Relaxed structures from a DFT study of an O vacancy holding one H in amorphous InGaZnO4 (cooled at 270 K/ps)

They can include metastable forms and reference structures, such as a clean host or a free molecule. Learned potentials proposed many of the starting structures, and made any amorphous part.

A periodic cell (Ga24HIn24O95Zn24, charge -1), relaxed in r2SCAN:
168
Lattice="13.0541 0 0 0 13.0541 0 0 0 13.0541" pbc="T T T"
O 12.435 9.848 0.041
O 11.167 4.302 0.216
O 9.758 1.978 0.296
O 4.285 11.785 0.282
In 4.667 6.851 0.435
O 9.913 11.777 0.466
O 7.152 10.263 0.675
O 9.554 8.181 0.81
Zn 6.659 4.588 0.941
Zn 3.7 3.452 1.009
O 13.05 2.375 1.055
O 2.129 9.997 1.118
O 0.267 12.155 1.087
In 2.483 12.658 1.068
Ga 11.229 2.712 1.227
O 4.685 9.172 1.194
Zn 9.41 0.339 1.38
O 8.724 4.829 1.36
In 9.081 10.126 1.424
Ga 0.371 10.155 1.62
Zn 6.626 1.688 1.733
O 6.263 6.325 1.698
O 3.047 1.592 1.77
Zn 12.307 7.007 1.777
O 3.042 6.992 1.946
In 5.51 11.024 1.941
O 5.628 3.305 2.004
O 0.408 5.224 1.984
Zn 9.354 6.616 1.952
Ga 3.121 8.833 2.173
O 5.748 0.081 2.481
O 12.987 8.599 2.539
O 11.014 0.542 2.606
O 8.271 1.216 2.691
In 1.404 2.514 2.657
O 2.85 4.172 2.728
Ga 12.563 12.728 2.708
Ga 2 5.805 2.827
O 3.203 12.04 2.917
O 10.957 3.25 2.984
Zn 9.113 4.151 3.105
O 10.995 6.333 3.075
O 10.072 10.064 3.218
Zn 4.099 0.685 3.414
O 0.072 11.069 3.401
Ga 6.628 6.395 3.467
Zn 4.639 3.82 3.622
O 6.842 10.888 3.596
O 0.715 0.661 3.729
O 8.417 6.051 3.728
In 12.348 4.761 3.79
O 3.392 9.017 3.925
In 9.926 1.506 4.179
O 6.313 8.044 4.185
In 11.967 9.326 4.203
Zn 1.785 12.041 4.181
In 7.043 13.022 4.179
O 5.2 5.559 4.346
O 1.024 6.254 4.337
O 3.992 2.237 4.611
O 0.709 3.257 4.556
O 9.036 12.635 4.689
O 9.069 3.334 4.826
Ga 9.499 10.88 4.763
Ga 6.724 9.65 4.96
In 9.964 6.414 5.145
In 4.477 7.534 5.107
O 5.163 12.823 5.33
Zn 12.981 1.597 5.376
O 6.89 1.818 5.439
Zn 2.39 9.679 5.43
O 10.869 8.203 5.54
O 11.447 5.012 5.628
O 0.495 9.038 5.666
O 11.162 10.874 5.69
Ga 1.238 7.266 5.848
O 8.332 9.91 5.81
O 2.491 11.527 5.886
O 11.178 1.376 5.956
In 2.524 3.022 5.98
O 5.263 9.676 6.088
Ga 7.866 3.192 6.182
Ga 5.305 1.378 6.271
O 3.142 5.009 6.259
O 2.873 7.978 6.324
Zn 5.008 4.882 6.409
Zn 4.482 11.479 6.516
Zn 10.858 12.509 6.618
O 1.303 1.295 6.692
O 6.822 4.554 6.715
O 8.995 6.901 6.923
Zn 9.575 8.772 6.901
O 5.375 6.855 7.019
Zn 12.649 10.21 7.022
O 4.277 2.578 7.246
In 12.551 4.568 7.266
Zn 1.505 12.425 7.317
O 9.284 0.25 7.368
O 0.722 6.371 7.368
Ga 10.305 1.788 7.79
O 8.878 3.029 7.794
O 1.325 3.631 7.825
In 7.27 6.359 7.808
O 12.509 12.144 7.768
O 5.993 0.604 7.936
Zn 2.437 5.348 8.041
In 4.97 8.685 8
Zn 7.708 12.919 8.246
O 11.64 3.012 8.342
O 4.442 10.784 8.407
O 2.835 0.284 8.492
Ga 1.558 1.899 8.585
Zn 12.536 7.247 8.627
O 12.386 9.072 8.571
O 9.632 9.682 8.66
O 6.908 8.332 8.797
In 2.157 10.091 8.863
O 11.797 5.608 9.034
In 4.598 1.606 9.13
O 3.272 8.364 9.118
O 7.255 11.344 9.366
O 10.631 0.875 9.475
Ga 8.439 3.623 9.494
O 7.499 5.182 9.538
Ga 7.988 9.639 9.477
Ga 12.12 12.855 9.489
Ga 11.131 9.748 9.718
O 0.563 0.833 9.839
O 3.019 5.479 9.829
Ga 5.459 11.348 9.836
Ga 11.611 4.042 9.929
O 2.723 2.34 10.032
O 8.039 1.989 10.384
O 11.682 11.329 10.486
In 2.514 12.806 10.474
O 5.282 2.951 10.592
Zn 3.161 7.185 10.554
O 4.762 12.919 10.559
O 9.951 3.725 10.717
H 0.817 8.383 10.898
O 2.39 10.792 10.899
O 12.913 3.67 11.121
O 11.089 8.49 11.089
In 3.47 3.978 11.161
In 10.023 1.587 11.319
Zn 7.244 6.019 11.272
O 8.347 9.174 11.284
O 5.438 10.122 11.258
Ga 6.748 2.583 11.593
O 9.168 6.221 11.798
O 11.877 0.709 11.94
In 0.64 1.914 11.992
Ga 9.591 7.949 12.022
Ga 12.769 8.376 11.992
O 6.255 7.414 12.127
O 7.521 4.146 12.238
O 2.08 0.487 12.314
O 3.27 7.843 12.264
Ga 6.714 9.198 12.252
Zn 5.286 0.016 12.415
In 3.561 9.909 12.387
Ga 9.431 4.582 12.648
In 11.799 11.798 12.581
O 2.01 3.651 12.71
O 4.562 4.795 12.846
O 6.529 1.302 12.868
In 0.179 4.791 12.93
O 12.66 6.824 12.939

A periodic cell (Ga24HIn24O95Zn24, charge -1), relaxed in HSE06:
168
Lattice="13.0541 0 0 0 13.0541 0 0 0 13.0541" pbc="T T T"
O 12.477 9.863 0.008
O 11.16 4.322 0.215
O 9.791 1.978 0.297
O 4.281 11.799 0.296
In 4.658 6.843 0.422
O 9.933 11.77 0.468
O 7.166 10.265 0.689
O 9.556 8.189 0.814
Zn 3.682 3.464 0.977
Zn 6.664 4.593 0.952
O 0.001 2.389 1.072
O 2.131 9.995 1.127
O 0.261 12.155 1.092
In 2.475 12.671 1.059
Ga 11.24 2.743 1.229
O 4.695 9.202 1.196
Zn 9.442 0.348 1.385
O 8.72 4.836 1.362
In 9.095 10.132 1.414
Ga 0.373 10.16 1.613
O 3.022 1.606 1.715
Zn 6.625 1.688 1.734
O 6.237 6.324 1.7
Zn 12.295 7.005 1.771
O 3.038 7.012 1.931
In 5.522 11.042 1.932
O 5.624 3.309 1.993
O 0.384 5.248 1.966
Zn 9.341 6.623 1.961
Ga 3.14 8.845 2.169
O 5.739 0.091 2.5
O 12.923 8.623 2.519
O 11.009 0.518 2.647
O 8.269 1.199 2.693
In 1.424 2.512 2.676
O 2.824 4.199 2.663
Ga 12.568 12.728 2.713
Ga 1.981 5.823 2.789
O 3.187 12.083 2.906
O 10.958 3.251 2.984
Zn 9.137 4.167 3.114
O 10.981 6.309 3.073
O 10.049 10.096 3.215
Zn 4.083 0.731 3.374
O 0.076 11.069 3.398
Ga 6.62 6.406 3.461
Zn 4.596 3.852 3.586
O 6.814 10.906 3.6
O 0.712 0.665 3.728
O 8.405 6.055 3.737
In 12.352 4.757 3.785
O 3.392 9.036 3.919
In 9.914 1.494 4.185
O 6.318 8.061 4.162
In 11.948 9.349 4.194
Zn 1.786 12.053 4.175
In 7.033 13.027 4.182
O 5.181 5.588 4.336
O 1.024 6.248 4.312
O 3.874 2.28 4.512
O 0.699 3.263 4.538
O 9.011 12.644 4.713
O 9.066 3.314 4.823
Ga 9.491 10.896 4.768
Ga 6.725 9.66 4.945
In 9.972 6.425 5.135
In 4.493 7.585 5.1
Zn 12.988 1.612 5.374
Zn 2.35 9.652 5.421
O 5.211 12.808 5.398
O 6.9 1.808 5.472
O 10.823 8.231 5.495
O 11.462 5.04 5.621
O 0.468 9.009 5.654
O 11.157 10.881 5.68
Ga 1.228 7.242 5.828
O 8.32 9.923 5.803
O 2.478 11.503 5.877
O 11.178 1.377 5.953
In 2.558 2.971 5.998
O 5.266 9.648 6.079
Ga 7.875 3.196 6.185
O 3.166 4.939 6.298
O 2.862 7.943 6.286
Ga 5.414 1.287 6.403
Zn 5.031 4.934 6.365
Zn 4.453 11.432 6.493
Zn 10.887 12.517 6.616
O 1.306 1.285 6.698
O 6.832 4.559 6.708
O 8.997 6.894 6.909
Zn 9.549 8.773 6.894
O 5.414 6.878 6.996
Zn 12.638 10.189 7.022
O 4.282 2.462 7.239
In 12.543 4.572 7.264
Zn 1.513 12.417 7.32
O 9.319 0.232 7.406
O 0.723 6.357 7.352
Ga 10.307 1.789 7.793
O 8.869 3.015 7.802
O 1.299 3.609 7.816
In 7.288 6.348 7.802
O 12.516 12.131 7.775
Zn 2.422 5.309 8.047
In 5.014 8.683 8.004
O 6.066 0.617 8.058
O 11.618 3.034 8.329
Zn 7.775 12.895 8.338
O 4.489 10.769 8.406
O 2.828 0.267 8.518
Ga 1.552 1.887 8.589
Zn 12.579 7.24 8.639
O 12.358 9.059 8.566
O 9.623 9.67 8.671
O 6.926 8.317 8.807
In 2.194 10.074 8.859
O 11.825 5.605 9.041
O 3.316 8.358 9.097
In 4.579 1.59 9.165
O 7.268 11.326 9.418
O 10.652 0.899 9.49
Ga 8.445 3.619 9.5
O 7.506 5.178 9.53
Ga 7.994 9.624 9.503
Ga 12.119 12.851 9.488
Ga 11.127 9.746 9.719
O 0.563 0.821 9.837
O 3 5.484 9.838
Ga 11.612 4.042 9.923
Ga 5.465 11.344 9.851
O 2.724 2.355 10.01
O 8.059 1.999 10.411
Zn 3.168 7.198 10.544
O 11.665 11.332 10.481
In 2.487 12.776 10.476
O 5.271 2.933 10.616
O 4.737 12.9 10.568
O 9.954 3.735 10.714
H 0.802 8.355 10.857
O 2.413 10.77 10.897
O 12.875 3.644 11.141
In 3.458 3.982 11.145
O 11.084 8.501 11.1
In 10.052 1.611 11.327
Zn 7.247 6.022 11.268
O 8.341 9.164 11.304
O 5.444 10.131 11.283
Ga 6.751 2.585 11.6
O 9.164 6.229 11.802
O 11.883 0.702 11.947
In 0.632 1.913 12.015
Ga 9.592 7.952 12.03
Ga 12.771 8.374 11.981
O 6.257 7.416 12.14
O 7.52 4.149 12.242
O 2.05 0.467 12.3
O 3.293 7.861 12.255
Ga 6.71 9.198 12.274
Zn 5.279 0.022 12.408
In 3.57 9.919 12.401
In 11.803 11.796 12.574
O 1.987 3.66 12.672
Ga 9.425 4.596 12.652
O 4.534 4.808 12.82
O 6.526 1.303 12.868
In 0.171 4.796 12.918
O 12.672 6.825 12.926

A periodic cell (Ga24HIn24O95Zn24, charge +1), relaxed in r2SCAN:
168
Lattice="13.0541 0 0 0 13.0541 0 0 0 13.0541" pbc="T T T"
O 12.485 9.881 0.041
O 11.268 4.311 0.175
O 9.795 2.035 0.272
O 4.386 11.85 0.338
In 4.722 6.817 0.431
O 9.987 11.828 0.434
O 7.225 10.265 0.667
O 9.666 8.184 0.754
Zn 3.749 3.461 1.008
Zn 6.776 4.596 1.019
In 2.531 12.684 1.035
O 0.054 2.359 1.116
O 0.366 12.21 1.082
Ga 11.288 2.732 1.225
O 2.202 9.927 1.266
In 9.188 10.133 1.316
Zn 9.462 0.377 1.363
O 8.809 4.867 1.364
O 4.749 9.192 1.358
Ga 0.429 10.143 1.628
Zn 6.657 1.678 1.703
Zn 12.326 7.044 1.675
O 3.086 1.601 1.793
O 6.261 6.304 1.762
O 0.435 5.273 1.945
O 3.075 6.969 1.872
In 5.635 11.079 1.937
O 5.661 3.307 1.979
Zn 9.382 6.678 1.951
Ga 3.19 8.773 2.322
O 5.791 0.114 2.525
O 12.959 8.602 2.525
O 11.069 0.585 2.585
O 8.314 1.23 2.675
In 1.456 2.497 2.723
O 2.868 4.177 2.743
Ga 12.623 12.769 2.7
Ga 2.026 5.827 2.803
O 3.193 12.042 2.929
O 11.007 3.293 2.973
Zn 9.174 4.217 3.123
O 11.035 6.394 3.053
O 10.006 9.989 3.189
Zn 4.107 0.653 3.441
O 0.056 11.083 3.372
Ga 6.61 6.408 3.538
Zn 4.686 3.796 3.602
O 8.432 6.131 3.715
O 6.861 10.891 3.652
O 0.748 0.655 3.812
In 12.381 4.813 3.757
O 3.206 8.639 4.107
In 11.92 9.344 4.146
In 7.081 0.017 4.206
In 9.982 1.548 4.153
Zn 1.786 11.963 4.188
O 1.062 6.247 4.351
O 6.15 7.956 4.377
O 5.292 5.433 4.451
O 3.994 2.245 4.649
O 0.752 3.254 4.633
Ga 9.364 10.842 4.677
O 9.069 12.648 4.698
O 9.102 3.356 4.812
Ga 6.599 9.62 4.97
In 9.969 6.486 5.129
In 4.342 7.227 5.329
O 5.153 12.877 5.319
Zn 0.015 1.559 5.468
O 6.924 1.884 5.451
O 11.408 5.029 5.564
O 10.946 8.225 5.624
O 0.495 9.143 5.635
Zn 2.508 9.682 5.568
O 11.038 10.877 5.602
Ga 1.136 7.374 5.805
O 8.246 9.884 5.791
O 11.227 1.404 5.965
In 2.537 3.13 5.969
O 2.457 11.542 5.955
O 5.128 9.757 6.072
Ga 5.298 1.463 6.189
Ga 7.953 3.229 6.21
O 3.248 5.136 6.243
Zn 10.666 12.524 6.502
Zn 5.069 4.68 6.56
O 2.761 7.966 6.576
Zn 4.497 11.575 6.568
O 6.897 4.559 6.832
O 1.406 1.265 6.913
O 8.965 6.941 6.905
Zn 9.502 8.807 6.875
Zn 12.366 10.151 6.896
O 4.345 2.713 7.22
In 12.473 4.644 7.213
O 9.216 0.392 7.34
O 0.631 6.45 7.333
O 5.3 6.907 7.263
Zn 1.285 12.352 7.28
O 1.309 3.781 7.707
O 12.326 12.116 7.651
Ga 10.39 1.812 7.787
O 9.053 3.146 7.791
O 5.946 0.64 7.888
In 7.267 6.424 7.86
Zn 2.387 5.487 7.959
In 5.06 8.878 8.02
H 2.75 8.143 8.15
Zn 7.698 13.009 8.292
O 11.863 2.951 8.361
O 4.616 10.88 8.426
Ga 1.228 2.154 8.611
Zn 12.434 7.278 8.625
O 12.515 9.152 8.571
O 9.695 9.763 8.626
O 6.977 8.466 8.796
O 1.69 11.488 8.932
O 11.711 5.615 8.992
In 4.737 1.745 9.109
O 3.063 8.459 9.064
Ga 12.153 12.822 9.391
O 10.664 0.86 9.455
Ga 8.512 3.689 9.48
Ga 8.068 9.755 9.498
O 7.34 11.473 9.477
O 7.547 5.229 9.569
O 2.767 2.178 9.728
Ga 11.168 9.794 9.706
O 0.56 0.858 9.785
O 3.006 5.469 9.761
Ga 11.677 4.052 9.928
Ga 5.523 11.408 9.901
In 1.415 9.697 9.98
O 8.033 2.057 10.349
In 2.427 12.732 10.431
Zn 3.263 7.123 10.528
O 11.802 11.34 10.476
O 4.639 12.973 10.457
O 5.276 3.026 10.61
O 10.024 3.711 10.7
O 11.187 8.479 11.01
O 13.04 3.682 11.051
In 3.439 3.957 11.121
In 10.056 1.588 11.299
Zn 7.324 6.041 11.314
O 8.448 9.199 11.273
O 5.492 10.151 11.289
O 2.332 10.888 11.448
Ga 6.777 2.658 11.6
O 9.266 6.211 11.774
Ga 12.937 8.483 11.881
O 11.918 0.754 11.973
Ga 9.703 7.938 11.972
In 0.653 1.914 12.092
O 6.35 7.432 12.178
O 3.441 7.881 12.168
Ga 6.809 9.214 12.234
Zn 5.134 0.157 12.341
O 2.246 0.619 12.258
O 7.573 4.182 12.273
In 3.702 9.916 12.598
In 11.891 11.834 12.587
O 2.037 3.631 12.666
Ga 9.509 4.586 12.656
O 6.458 1.357 12.826
O 4.53 4.801 12.794
O 12.836 6.908 12.833
In 0.255 4.856 12.872

A periodic cell (Ga24HIn24O95Zn24, charge +1), relaxed in HSE06:
168
Lattice="13.0541 0 0 0 13.0541 0 0 0 13.0541" pbc="T T T"
O 12.518 9.901 0.001
O 11.262 4.331 0.204
O 9.846 2.044 0.301
O 4.378 11.864 0.331
In 4.692 6.815 0.406
O 9.997 11.831 0.447
O 7.232 10.275 0.66
O 9.676 8.197 0.771
Zn 3.728 3.472 0.959
Zn 6.76 4.6 1.022
In 2.513 12.672 1.027
O 0.341 12.222 1.089
O 0.086 2.389 1.197
O 2.196 10.004 1.233
Ga 11.324 2.762 1.264
O 4.755 9.25 1.316
In 9.184 10.144 1.309
Zn 9.494 0.396 1.383
O 8.792 4.875 1.373
Ga 0.423 10.175 1.61
O 3.071 1.616 1.663
Zn 6.639 1.713 1.72
O 6.237 6.317 1.724
Zn 12.309 7.057 1.666
O 0.39 5.344 1.921
O 3.07 7.053 1.865
In 5.646 11.113 1.907
O 5.649 3.344 2.023
Zn 9.379 6.677 1.963
Ga 3.193 8.856 2.266
O 5.783 0.138 2.543
O 12.934 8.634 2.488
O 11.073 0.59 2.628
O 2.836 4.27 2.602
O 8.305 1.24 2.679
Ga 1.994 5.891 2.737
Ga 12.633 12.787 2.715
In 1.596 2.495 2.841
O 3.196 12.106 2.919
O 10.985 3.313 2.997
Zn 9.171 4.231 3.14
O 11.023 6.394 3.068
O 10.007 10.037 3.17
Zn 4.103 0.736 3.355
O 0.072 11.088 3.365
Ga 6.608 6.446 3.484
Zn 4.562 3.906 3.576
O 6.888 10.945 3.602
O 8.412 6.125 3.726
O 0.751 0.66 3.83
In 12.396 4.803 3.756
O 3.248 8.862 4.044
In 11.91 9.356 4.11
In 7.095 0.03 4.188
In 9.972 1.564 4.163
O 6.249 8.073 4.202
Zn 1.805 12.014 4.183
O 1.073 6.25 4.312
O 3.609 2.325 4.358
O 5.197 5.6 4.402
O 0.708 3.279 4.634
Ga 9.416 10.893 4.67
O 9.073 12.682 4.702
O 9.073 3.348 4.826
Ga 6.682 9.687 4.92
In 9.982 6.507 5.109
In 4.46 7.576 5.229
O 5.284 12.781 5.431
Zn 13.043 1.604 5.452
O 6.928 1.848 5.511
Zn 2.312 9.662 5.522
O 11.439 5.09 5.569
O 10.865 8.294 5.568
O 0.431 9.037 5.634
O 11.093 10.921 5.554
Ga 1.158 7.284 5.806
O 8.278 9.955 5.782
O 2.428 11.51 5.95
O 11.209 1.428 5.969
O 5.199 9.651 6.038
In 2.577 2.943 6.058
Ga 7.929 3.233 6.222
O 3.251 4.887 6.359
Zn 5.097 4.958 6.388
Ga 5.562 1.18 6.5
O 2.783 7.937 6.473
Zn 4.414 11.434 6.487
Zn 10.736 12.549 6.495
O 6.857 4.562 6.806
O 1.338 1.233 6.927
O 8.959 6.934 6.878
Zn 9.452 8.807 6.873
Zn 12.297 10.085 6.877
O 5.381 6.952 7.145
O 4.229 2.206 7.211
In 12.455 4.617 7.22
O 0.663 6.399 7.345
Zn 1.261 12.335 7.305
O 9.275 0.348 7.377
O 1.236 3.714 7.748
O 12.319 12.065 7.684
Ga 10.365 1.815 7.8
O 8.994 3.118 7.814
In 7.302 6.384 7.863
Zn 2.37 5.358 7.995
In 5.136 8.858 8.038
H 2.816 8.107 8.097
O 6.172 0.659 8.187
O 11.784 2.963 8.372
O 4.729 10.854 8.377
Zn 7.906 12.97 8.528
Ga 1.217 2.108 8.645
Zn 12.495 7.248 8.646
O 12.491 9.125 8.557
O 9.688 9.731 8.644
O 7.009 8.413 8.827
O 1.772 11.417 8.898
O 11.736 5.602 9.003
O 3.133 8.43 8.994
In 4.684 1.678 9.193
Ga 12.103 12.806 9.397
O 10.638 0.864 9.498
Ga 8.509 3.665 9.515
Ga 8.086 9.705 9.548
O 7.55 5.212 9.571
O 7.386 11.423 9.589
O 0.559 0.771 9.744
Ga 11.172 9.774 9.706
O 2.731 2.211 9.775
O 2.997 5.47 9.785
Ga 11.67 4.049 9.942
In 1.444 9.652 9.941
Ga 5.546 11.41 9.891
O 8.066 2.047 10.412
In 2.361 12.669 10.445
Zn 3.257 7.137 10.513
O 11.763 11.33 10.483
O 4.576 12.919 10.465
O 5.259 2.995 10.636
O 10.02 3.725 10.722
O 11.183 8.473 11.018
O 12.986 3.639 11.096
In 3.425 3.956 11.11
In 10.107 1.623 11.342
Zn 7.324 6.038 11.324
O 8.446 9.167 11.312
O 5.493 10.145 11.277
O 2.31 10.834 11.429
Ga 6.774 2.654 11.614
O 9.257 6.212 11.801
Ga 12.935 8.484 11.865
O 11.952 0.754 11.981
Ga 9.714 7.93 11.998
O 2.19 0.568 12.243
In 0.665 1.931 12.201
O 6.323 7.435 12.164
O 3.435 7.901 12.153
Ga 6.793 9.209 12.248
Zn 5.097 0.185 12.336
O 7.568 4.178 12.282
O 2.013 3.663 12.635
In 3.716 9.934 12.568
In 11.882 11.841 12.584
Ga 9.504 4.591 12.682
O 6.422 1.373 12.844
O 4.512 4.817 12.763
O 12.837 6.915 12.806
In 0.238 4.868 12.87

A periodic cell (Ga24HIn24O95Zn24, charge +1), relaxed in r2SCAN:
168
Lattice="13.0541 0 0 0 13.0541 0 0 0 13.0541" pbc="T T T"
O 11.255 4.318 0.175
O 9.77 2.043 0.292
O 4.359 11.821 0.304
In 4.715 6.793 0.466
O 9.959 11.797 0.479
O 7.19 10.274 0.632
O 9.661 8.192 0.75
Zn 3.763 3.433 1.035
Zn 6.782 4.575 1.025
O 0.032 2.369 1.133
O 0.322 12.204 1.088
In 2.537 12.69 1.059
Ga 11.265 2.747 1.237
O 2.213 9.998 1.199
O 4.767 9.198 1.34
Zn 9.459 0.377 1.38
O 8.814 4.858 1.359
In 9.112 10.115 1.357
Zn 12.337 7.029 1.639
Ga 0.435 10.186 1.591
Zn 6.645 1.685 1.708
O 6.309 6.309 1.719
O 3.074 1.609 1.769
O 0.44 5.286 1.928
Zn 9.41 6.664 1.941
In 5.612 11.083 1.947
O 5.669 3.318 2.023
O 3.112 6.996 1.963
Ga 3.174 8.83 2.26
O 12.911 8.644 2.422
O 5.779 0.113 2.512
O 11.063 0.59 2.598
O 8.303 1.246 2.678
In 1.453 2.5 2.737
O 2.862 4.177 2.73
Ga 12.607 12.757 2.721
Ga 2.03 5.823 2.809
O 3.211 12.068 2.934
O 10.993 3.309 2.985
Zn 9.149 4.205 3.126
O 11.058 6.42 3.051
O 10.009 9.982 3.185
O 0.084 11.072 3.376
Zn 4.119 0.681 3.45
Ga 6.642 6.429 3.494
Zn 4.662 3.84 3.639
O 6.912 10.924 3.619
O 8.449 6.108 3.71
O 0.745 0.656 3.807
In 12.388 4.821 3.76
O 3.264 8.927 4.026
In 11.931 9.312 4.11
In 7.089 0.026 4.193
In 9.975 1.563 4.163
O 6.275 8.062 4.2
Zn 1.798 11.981 4.189
O 1.049 6.263 4.329
O 5.23 5.57 4.383
O 3.988 2.257 4.627
O 0.745 3.255 4.64
Ga 9.414 10.872 4.669
O 9.085 12.667 4.678
O 9.074 3.36 4.825
Ga 6.676 9.673 4.964
In 9.975 6.477 5.133
In 4.451 7.544 5.172
O 5.168 12.834 5.317
Zn -0.001 1.57 5.458
O 6.904 1.858 5.458
O 11.101 10.913 5.544
O 11.43 5.047 5.577
O 10.902 8.256 5.6
O 0.461 9.061 5.632
Zn 2.376 9.696 5.552
Ga 1.213 7.31 5.831
O 8.287 9.955 5.809
O 11.216 1.418 5.962
In 2.547 3.047 6.03
O 5.179 9.666 6.04
O 2.424 11.549 5.964
Ga 5.314 1.387 6.243
Ga 7.895 3.234 6.204
O 3.181 5.024 6.283
Zn 5.043 4.927 6.416
O 2.837 7.983 6.442
Zn 4.481 11.489 6.5
Zn 10.714 12.537 6.484
O 6.825 4.559 6.797
O 1.344 1.234 6.921
O 8.935 6.929 6.885
Zn 9.47 8.789 6.865
Zn 12.303 10.084 6.86
O 5.313 6.895 7.105
In 12.497 4.631 7.225
O 9.237 0.357 7.321
O 4.239 2.488 7.262
Zn 1.251 12.322 7.308
O 0.677 6.426 7.361
O 12.309 12.074 7.678
Ga 10.343 1.82 7.779
O 8.982 3.129 7.79
O 1.29 3.746 7.792
O 6.011 0.6 7.932
In 7.23 6.43 7.851
Zn 2.424 5.462 8.01
In 4.822 8.764 8.024
O 4.586 10.851 8.345
Zn 7.745 12.935 8.287
O 11.794 2.959 8.351
Ga 1.189 2.106 8.625
Zn 12.485 7.259 8.645
O 12.49 9.145 8.554
O 9.653 9.695 8.623
O 6.851 8.425 8.777
O 11.721 5.613 9
O 1.732 11.46 8.963
In 4.736 1.662 9.131
O 3.19 8.476 9.292
Ga 12.054 12.812 9.389
O 10.592 0.877 9.464
Ga 8.471 3.685 9.482
Ga 7.999 9.671 9.453
O 7.326 11.412 9.458
O 7.506 5.225 9.56
Ga 11.131 9.777 9.695
O 0.467 0.827 9.781
O 2.728 1.993 9.754
O 3.036 5.433 9.815
In 1.479 9.541 9.768
Ga 5.5 11.359 9.809
Ga 11.647 4.045 9.924
O 8.005 2.06 10.366
In 2.374 12.811 10.38
O 11.678 11.346 10.474
O 4.595 12.883 10.462
O 5.229 2.955 10.643
Zn 3.302 7.105 10.59
O 9.989 3.725 10.704
O 11.173 8.479 11.015
O 12.999 3.647 11.053
In 3.437 3.932 11.161
O 8.414 9.157 11.242
In 10.011 1.603 11.313
Zn 7.292 6.043 11.306
O 5.471 10.15 11.26
O 2.184 10.813 11.512
Ga 6.753 2.648 11.617
O 9.231 6.212 11.777
Ga 12.966 8.421 11.775
O 11.856 0.751 11.993
Ga 9.685 7.936 11.968
In 0.597 1.893 12.119
O 6.287 7.429 12.147
H 1.424 10.711 12.116
Ga 6.792 9.199 12.209
Zn 5.198 0.08 12.313
O 2.11 0.505 12.265
O 7.546 4.179 12.272
O 3.367 7.839 12.282
Ga 9.495 4.585 12.645
In 3.772 9.864 12.568
In 11.817 11.832 12.58
O 2.011 3.585 12.658
O 6.457 1.33 12.834
O 4.518 4.774 12.831
O 12.837 6.891 12.793
In 0.247 4.836 12.858
O 12.724 9.95 12.908
